Relaxed surfaces of TaPaC2 (R-3m)

Miller indices refer to the conventional cell with roughly a = 3.3 Å, c = 17.0 Å. A slab's termination, or an adsorbate's site, needn't be the most stable one. Unless it was free, the lattice is the bulk crystal's, which may come from another functional.

A (10-14) slab (14 C, 7 Pa and 7 Ta atoms), relaxed in r2SCAN:
28
Lattice="3.3035 0 0 0 6.8272 0 0 0 29.9377" pbc="T T F"
Pa 1.652 1.811 7.78
C 0 3.682 7.802
C 0 6.825 7.903
Ta 1.652 5.263 8.088
C 1.652 5.328 10.142
Ta 0 0.049 10.258
C 1.652 1.601 10.26
Pa 0 3.412 10.288
C 0 0.068 12.496
Ta 1.652 1.607 12.614
Pa 1.652 5.022 12.598
C 0 3.156 12.72
C 1.652 1.641 14.862
Ta 0 3.197 14.969
Pa 0 6.611 14.969
C 1.652 4.753 15.075
C 0 3.238 17.217
Pa 1.652 1.372 17.339
Ta 1.652 4.787 17.324
C 0 6.326 17.442
Pa 0 2.982 19.65
C 1.652 4.793 19.678
Ta 0 6.345 19.68
C 1.652 1.066 19.796
Ta 1.652 1.131 21.85
C 0 6.396 22.035
C 0 2.712 22.135
Pa 1.652 4.583 22.157
